Relaxed structures: MgCl2 on MoTe2

In the stack, the two sheets are strained by up to about 3% to share a cell.

The stack (Cl14Mg7Mo7Te14), relaxed in r2SCAN+rVV10:
42
Lattice="9.4756 0 0 -4.7378 8.2061 0 0 0 24.0466" pbc="T T F"
Te 4.062 0.784 7.016
Te 0.676 1.956 7.015
Te 6.769 3.127 7.016
Te 3.385 4.299 7.015
Te 0.001 5.472 7.015
Te -3.383 6.644 7.016
Te 2.706 7.816 7.016
Mo -0.001 0.002 8.795
Mo 6.091 1.174 8.799
Mo 2.707 2.346 8.798
Mo -0.678 3.52 8.797
Mo 5.416 4.688 8.797
Mo 2.031 5.859 8.797
Mo -1.349 7.037 8.796
Te 4.06 0.786 10.582
Te 0.671 1.957 10.578
Te 6.77 3.127 10.583
Te 3.387 4.297 10.581
Te 0.002 5.473 10.583
Te -3.38 6.647 10.571
Te 2.706 7.81 10.577
Cl 7.751 0.571 14.288
Cl 1.669 1.729 14.288
Cl 5.044 2.901 14.277
Cl -1.043 4.08 14.278
Cl 2.342 5.259 14.281
Cl 5.72 6.418 14.299
Cl -0.364 7.586 14.28
Mg 0.287 0.166 15.664
Mg 3.694 1.316 15.663
Mg 7.065 2.538 15.666
Mg 0.994 3.691 15.661
Mg 4.381 4.846 15.666
Mg -1.712 6.027 15.687
Mg 1.669 7.205 15.681
Cl 5.726 0.953 17.057
Cl -0.367 2.128 17.053
Cl 3.019 3.295 17.052
Cl 6.402 4.469 17.064
Cl 0.312 5.639 17.061
Cl 3.693 6.809 17.061
Cl -2.401 7.984 17.058
